Relaxed surfaces of Pt5Zr4Sn4 (P-43m)

Miller indices refer to the conventional cell with roughly a = 6.5 Å. A slab's termination, or an adsorbate's site, needn't be the most stable one. Unless it was free, the lattice is the bulk crystal's, which may come from another functional.

A (111) slab (15 Pt, 12 Sn and 12 Zr atoms), relaxed in r2SCAN with the first 13 atoms held:
39
Lattice="9.1362 0 0 4.5681 7.9122 0 0 0 25.2817" pbc="T T F"
Sn 9.136 5.275 11.23
Sn 2.304 1.33 11.263
Sn 6.832 1.33 11.263
Sn 4.568 5.252 11.263
Pt 4.568 2.637 12.187
Pt 9.136 2.637 12.187
Pt 6.852 6.593 12.187
Pt 11.42 6.593 12.187
Zr 4.568 0.033 13.108
Zr 2.313 3.939 13.108
Zr 6.823 3.939 13.108
Zr 0 0 13.155
Pt 9.136 5.275 14.052
Sn 0 0 7.678
Sn 6.857 3.959 7.764
Sn 11.415 3.959 7.764
Sn 9.136 7.906 7.764
Pt 2.331 1.346 8.505
Pt 6.806 1.346 8.505
Pt 4.568 5.221 8.505
Pt 9.136 5.275 8.516
Zr 4.568 2.637 9.34
Zr 9.136 2.64 9.321
Zr 6.854 6.592 9.321
Zr 11.418 6.592 9.321
Pt 0 0 10.463
Sn 4.568 2.637 14.924
Sn 9.136 2.547 15.04
Sn 6.774 6.639 15.04
Sn 11.498 6.639 15.04
Pt 4.568 0.007 15.885
Pt 2.29 3.952 15.885
Pt 6.846 3.952 15.885
Pt 0 0 16.061
Zr 9.136 5.275 16.67
Zr 2.388 1.379 16.762
Zr 6.748 1.379 16.762
Zr 4.568 5.155 16.762
Pt 4.568 2.637 17.871

A (111) slab (30 Pt, 24 Sn and 24 Zr atoms), relaxed in r2SCAN with the first 28 atoms held:
78
Lattice="9.1362 0 0 0 15.8244 0 0 0 26.1895" pbc="T T F"
Pt 4.568 2.637 11.23
Pt 0 10.55 11.23
Sn 0 5.275 12.138
Sn 4.568 13.187 12.138
Sn 2.264 1.307 12.171
Sn 6.872 1.307 12.171
Sn 4.568 5.298 12.171
Sn 2.304 9.219 12.171
Sn 6.832 9.219 12.171
Sn 0 13.21 12.171
Pt 0 0 13.095
Pt 4.568 0 13.095
Pt 2.284 3.956 13.095
Pt 6.852 3.956 13.095
Pt 0 7.912 13.095
Pt 4.568 7.912 13.095
Pt 2.284 11.868 13.095
Pt 6.852 11.868 13.095
Zr 0 2.604 14.015
Zr 2.313 6.61 14.015
Zr 6.823 6.61 14.015
Zr 4.568 10.516 14.015
Zr 2.255 14.522 14.015
Zr 6.881 14.522 14.015
Zr 4.568 2.637 14.063
Zr 0 10.55 14.063
Pt 0 5.275 14.96
Pt 4.568 13.187 14.96
Pt 0 15.82 7.776
Sn 0 2.606 8.528
Sn 4.568 2.616 8.476
Sn 0 10.554 8.493
Sn 2.268 14.521 8.521
Sn 6.868 14.521 8.521
Sn 2.296 6.576 8.69
Sn 6.84 6.576 8.69
Sn 4.568 10.537 8.676
Pt 2.254 1.292 9.43
Pt 6.883 1.292 9.43
Pt 0 5.277 9.392
Pt 2.322 9.204 9.435
Pt 6.814 9.204 9.435
Pt 0 13.233 9.417
Pt 4.568 13.178 9.376
Pt 4.568 5.28 9.459
Zr 2.239 3.935 10.235
Zr 6.897 3.935 10.235
Zr 0 7.895 10.228
Zr 2.296 11.905 10.21
Zr 6.84 11.905 10.21
Zr 4.568 15.782 10.213
Zr 0 -0.001 10.349
Zr 4.568 7.903 10.263
Sn 0 0.003 15.833
Sn 4.568 0.07 15.942
Sn 2.342 3.926 15.926
Sn 6.795 3.926 15.926
Sn 4.568 7.907 15.871
Sn 0 7.967 15.905
Sn 2.235 11.834 15.915
Sn 6.901 11.834 15.915
Pt 0 2.645 16.791
Pt 2.279 14.496 16.79
Pt 6.857 14.496 16.79
Pt 4.568 2.619 16.944
Pt 2.321 6.625 16.881
Pt 6.816 6.625 16.881
Pt 4.568 10.487 16.884
Pt 0 10.567 16.923
Zr 0 5.311 17.595
Zr 4.568 5.276 17.558
Zr 2.286 9.235 17.562
Zr 6.85 9.235 17.562
Zr 4.568 13.146 17.585
Zr 2.172 1.248 17.66
Zr 6.965 1.248 17.66
Zr 0 13.318 17.663
Pt 0 0 18.797

A (110) slab (15 Pt, 12 Sn and 12 Zr atoms), relaxed in r2SCAN with the first 13 atoms held:
39
Lattice="6.4603 0 0 0 9.1362 0 0 0 26.4492" pbc="T T F"
Zr 1.636 0 12.126
Sn 4.831 0 12.117
Pt 0 2.284 12.097
Zr 1.636 4.568 12.068
Sn 4.831 4.568 12.077
Pt 0 6.852 12.097
Pt 3.23 0 14.381
Sn 1.629 2.264 14.381
Zr 4.825 2.255 14.381
Pt 0 4.568 14.381
Pt 3.23 4.568 14.381
Sn 1.629 6.872 14.381
Zr 4.825 6.881 14.381
Sn 4.834 0 7.098
Sn 4.725 4.568 7.387
Zr 1.647 0 7.648
Pt 0.057 2.318 7.739
Zr 1.536 4.568 7.684
Pt 0.057 6.818 7.739
Pt 6.09 0 9.52
Zr 4.824 2.382 9.802
Pt 3.165 4.568 9.828
Zr 4.824 6.754 9.802
Pt 3.221 0 9.865
Sn 1.664 2.265 9.868
Sn 1.664 6.871 9.868
Sn 4.867 0 16.544
Pt 0 2.292 16.637
Pt 0 6.845 16.637
Zr 1.564 0 16.685
Sn 4.854 4.568 16.716
Zr 1.65 4.568 16.767
Pt 3.252 0 18.673
Zr 4.987 2.092 18.85
Pt 3.287 4.568 18.86
Zr 4.987 7.045 18.85
Sn 1.706 2.266 19.041
Sn 1.706 6.87 19.041
Pt 0.183 0 19.599

A (100) slab (20 Pt, 16 Sn and 16 Zr atoms), relaxed in r2SCAN:
52
Lattice="6.4603 0 0 0 12.9205 0 0 0 27.9205" pbc="T T F"
Pt 0.018 0.042 7.699
Pt 3.491 9.618 7.851
Sn 4.713 1.782 8.744
Sn 1.841 4.41 8.778
Sn 1.754 11.332 8.919
Sn 5.055 7.894 9.102
Zr 1.676 1.52 9.206
Zr 4.717 4.745 9.242
Zr 5.002 11.325 9.185
Zr 1.818 8.206 9.271
Pt 0.414 6.1 9.994
Pt 6.117 0.433 10.641
Pt 0.13 9.728 10.739
Pt 6.428 3.283 10.84
Pt 3.222 6.449 10.823
Pt 3.262 12.902 10.768
Zr 4.877 8.101 12.301
Zr 1.673 11.356 12.291
Sn 1.641 1.653 12.382
Zr 1.583 4.861 12.38
Sn 4.806 4.867 12.409
Sn 1.635 8.091 12.367
Sn 4.927 11.309 12.35
Zr 4.778 1.712 12.468
Pt 6.425 6.493 13.932
Pt 3.275 9.75 13.892
Pt 0.036 0.033 13.988
Pt 3.185 3.29 14.029
Sn 4.819 8.113 15.539
Zr 1.683 8.172 15.452
Sn 1.654 11.328 15.511
Zr 4.877 11.321 15.54
Zr 1.583 1.641 15.62
Sn 4.825 1.63 15.553
Sn 1.534 4.849 15.57
Zr 4.787 4.896 15.63
Pt 0.033 9.743 17.08
Pt 3.238 12.91 17.098
Pt 6.33 3.267 17.182
Pt 3.198 6.442 17.152
Pt 0.343 6.893 17.28
Pt 6.046 12.561 17.926
Zr 4.642 1.746 18.65
Zr 1.458 4.865 18.736
Zr 4.784 7.98 18.714
Zr 1.743 11.205 18.679
Sn 1.405 1.433 18.818
Sn 4.706 4.871 19.001
Sn 4.62 10.87 19.142
Sn 1.748 8.243 19.177
Pt 2.969 3.158 20.07
Pt 6.442 6.502 20.222

A (221) slab (25 Pt, 20 Sn and 20 Zr atoms), relaxed in r2SCAN with the first 22 atoms held:
65
Lattice="9.1362 0 0 4.5681 13.7043 0 0 0 25.7965" pbc="T T F"
Pt 2.284 3.807 11.264
Pt 6.852 3.807 11.264
Pt 4.568 10.659 11.264
Zr 4.568 5.339 11.836
Zr 9.136 5.358 11.782
Sn 6.872 12.195 11.807
Sn 11.4 12.195 11.807
Pt 0 0 12.34
Pt 4.568 0 12.34
Zr 2.313 1.503 12.872
Zr 6.823 1.503 12.872
Sn 4.568 8.355 12.893
Sn 9.136 8.368 12.855
Pt 9.136 3.045 13.417
Pt 6.852 9.898 13.417
Pt 11.42 9.898 13.417
Zr 9.136 11.449 13.935
Sn 2.304 4.582 13.96
Sn 6.832 4.582 13.96
Zr 4.568 11.43 13.99
Pt 4.568 6.091 14.494
Pt 9.136 6.091 14.494
Sn 2.289 0.214 7.754
Sn 6.847 0.214 7.754
Pt 9.136 1.571 8.202
Pt 4.568 1.589 8.318
Pt 4.568 4.875 8.504
Sn 4.568 9.931 8.632
Zr 2.397 3.186 8.688
Zr 6.739 3.186 8.688
Sn 9.136 9.993 8.816
Pt 6.889 11.492 9.17
Pt 11.384 11.492 9.17
Sn 2.301 6.119 9.607
Sn 6.836 6.119 9.607
Zr 4.568 12.968 9.579
Zr 9.136 12.979 9.614
Pt 4.568 7.52 10.229
Pt 9.136 7.619 10.2
Sn 9.136 2.297 10.717
Zr 6.848 9.067 10.653
Zr 11.424 9.067 10.653
Sn 4.568 2.314 10.864
Sn 4.568 0.836 14.963
Zr 6.766 7.579 15.005
Zr 11.507 7.579 15.005
Sn 9.136 0.762 15.097
Pt 2.254 2.345 15.55
Pt 6.882 2.345 15.55
Pt 9.136 8.743 15.678
Zr 9.136 3.908 16.116
Sn 6.842 10.777 16.075
Sn 11.43 10.777 16.075
Zr 4.568 3.798 16.171
Pt 9.136 12.259 16.575
Pt 4.568 12.22 16.691
Zr 2.344 0.067 17.047
Zr 6.792 0.067 17.047
Sn 4.568 6.708 17.278
Pt 6.832 8.498 17.513
Pt 11.44 8.498 17.513
Sn 9.136 6.708 17.598
Pt 4.568 1.459 17.75
Zr 4.568 9.778 17.939
Zr 9.136 9.909 18.025

A (210) slab (20 Pt, 16 Sn and 16 Zr atoms), relaxed in r2SCAN with the first 17 atoms held:
52
Lattice="6.4603 0 0 0 14.4456 0 0 0 26.5932" pbc="T T F"
Zr 1.636 6.51 11.815
Sn 4.831 6.507 11.824
Sn 1.629 13.742 11.849
Zr 4.825 13.751 11.852
Pt 3.23 1.445 12.565
Pt 0 8.667 12.565
Sn 1.629 3.592 13.281
Zr 4.825 3.584 13.278
Zr 1.636 10.825 13.315
Sn 4.831 10.828 13.306
Pt 0 5.778 14.01
Pt 3.23 5.778 14.01
Pt 0 13.001 14.01
Zr 1.636 0.731 14.704
Sn 4.831 0.729 14.713
Sn 1.629 7.964 14.738
Zr 4.825 7.973 14.741
Sn 1.764 0.672 7.489
Pt 0.364 3.098 7.642
Zr 5.165 1.081 7.696
Pt 6.459 10.263 8.388
Pt 3.213 2.813 8.483
Sn 4.681 12.357 8.566
Sn 1.703 5.132 8.854
Zr 4.996 4.8 8.956
Zr 1.614 12.307 8.973
Pt 6.457 0.015 9.747
Pt 3.315 7.084 9.773
Sn 1.703 9.277 10.248
Zr 1.549 2.172 10.39
Zr 4.886 9.35 10.376
Sn 4.83 2.137 10.529
Pt 6.128 11.755 10.851
Pt 3.187 11.517 11.144
Pt 6.443 4.322 11.151
Pt 6.424 2.877 15.436
Pt 3.229 10.115 15.434
Sn 1.651 12.244 16.046
Zr 1.584 5.003 16.176
Zr 4.869 12.285 16.151
Sn 4.82 5.186 16.434
Pt 0.086 7.309 16.761
Pt 3.194 14.378 16.816
Zr 4.634 2.161 17.369
Zr 1.683 9.387 17.534
Sn 1.283 1.896 17.755
Sn 4.763 9.305 17.763
Pt 2.969 3.98 18.129
Pt 0.13 11.489 18.112
Pt 5.778 14.357 18.261
Zr 1.751 13.451 18.84
Sn 4.48 12.33 19.464
